Relaxed structures from a DFT study of interstitial Fe inside the layer in free-standing monolayer 2H-WS2

They can include metastable forms and reference structures, such as a clean host or a free molecule. Learned potentials proposed many of the starting structures, and made any amorphous part.

A slab (FeS72W36, charge -2), relaxed in rev-vdW-DF2:
109
Lattice="19.0394 0 0 -9.5197 16.4886 0 0 0 19" pbc="T T F"
S 0.086 2.283 7.667
S 7.586 15.273 7.667
S 15.876 1.827 7.905
S -1.591 4.767 7.902
S 4.596 15.483 7.902
S 3.206 1.809 8.04
S 9.506 1.826 8.029
S 12.67 1.821 7.973
S 7.931 4.582 8.05
S 11.102 4.583 8.019
S 14.278 4.606 7.973
S 1.63 4.68 8.018
S 9.517 7.329 8.049
S 12.692 7.343 8.029
S -3.176 7.388 8.021
S 0.011 7.396 8.033
S -4.756 10.091 8.047
S 11.111 10.073 8.05
S 6.282 12.737 8.018
S 3.12 12.781 8.033
S 9.556 12.807 8.04
S 1.534 15.546 8.02
S -1.598 15.562 8.047
S 6.351 1.83 8.05
S 4.768 4.589 8.058
S 6.343 7.33 8.069
S 3.181 7.356 8.065
S -1.591 10.101 8.051
S 1.573 10.084 8.06
S 4.74 10.056 8.065
S 7.93 10.065 8.058
S -6.327 12.817 8.063
S -3.175 12.825 8.061
S -0.024 12.816 8.051
S -7.895 15.55 8.092
S -4.744 15.559 8.063
Fe 17.93 0.641 8.229
W -1.556 2.95 9.414
W 6.187 16.361 9.414
W 14.3 2.736 9.504
W 1.595 2.796 9.528
W 7.896 13.709 9.528
W 4.767 2.749 9.623
W 7.94 2.747 9.619
W 11.114 2.739 9.579
W -3.162 5.535 9.561
W 3.186 5.527 9.63
W 6.352 5.495 9.635
W 9.528 5.491 9.614
W 12.704 5.494 9.579
W -0.02 5.554 9.576
W 4.758 8.246 9.65
W 7.937 8.24 9.635
W 11.111 8.239 9.619
W -4.762 8.257 9.61
W -1.588 8.273 9.617
W 1.586 8.266 9.639
W -6.337 10.982 9.629
W -3.174 10.997 9.635
W -0.011 10.999 9.638
W 3.154 10.982 9.638
W 6.326 10.966 9.63
W 9.522 10.985 9.622
W -7.899 13.723 9.649
W -4.745 13.732 9.647
W -1.591 13.739 9.635
W 1.561 13.728 9.617
W 4.7 13.729 9.575
W -6.314 16.468 9.649
W -3.16 16.486 9.629
W -0.012 16.484 9.61
W 3.146 16.459 9.56
W -9.397 16.418 9.727
S 15.937 1.791 10.959
S 12.74 1.829 11.116
S -0.021 1.903 11.062
S 14.306 4.541 11.116
S 1.568 4.587 11.148
S 6.331 12.837 11.148
S 7.862 15.555 11.062
S 6.354 1.836 11.199
S 9.544 1.834 11.178
S 3.143 1.859 11.167
S -1.594 4.619 11.153
S 4.76 4.578 11.204
S 7.95 4.575 11.198
S 11.134 4.564 11.162
S -3.178 7.327 11.174
S -0.011 7.341 11.193
S 3.166 7.336 11.222
S 6.355 7.324 11.216
S 9.533 7.317 11.197
S 12.704 7.307 11.178
S -4.759 10.066 11.204
S -1.594 10.08 11.213
S 1.572 10.085 11.222
S 4.749 10.079 11.222
S 7.935 10.077 11.204
S 11.106 10.068 11.199
S -6.33 12.793 11.217
S -3.166 12.82 11.22
S -0.007 12.83 11.213
S 3.157 12.828 11.193
S 9.481 12.837 11.167
S -4.724 15.574 11.218
S -1.577 15.577 11.204
S 1.585 15.577 11.173
S 4.723 15.559 11.153
S -7.789 15.489 11.333
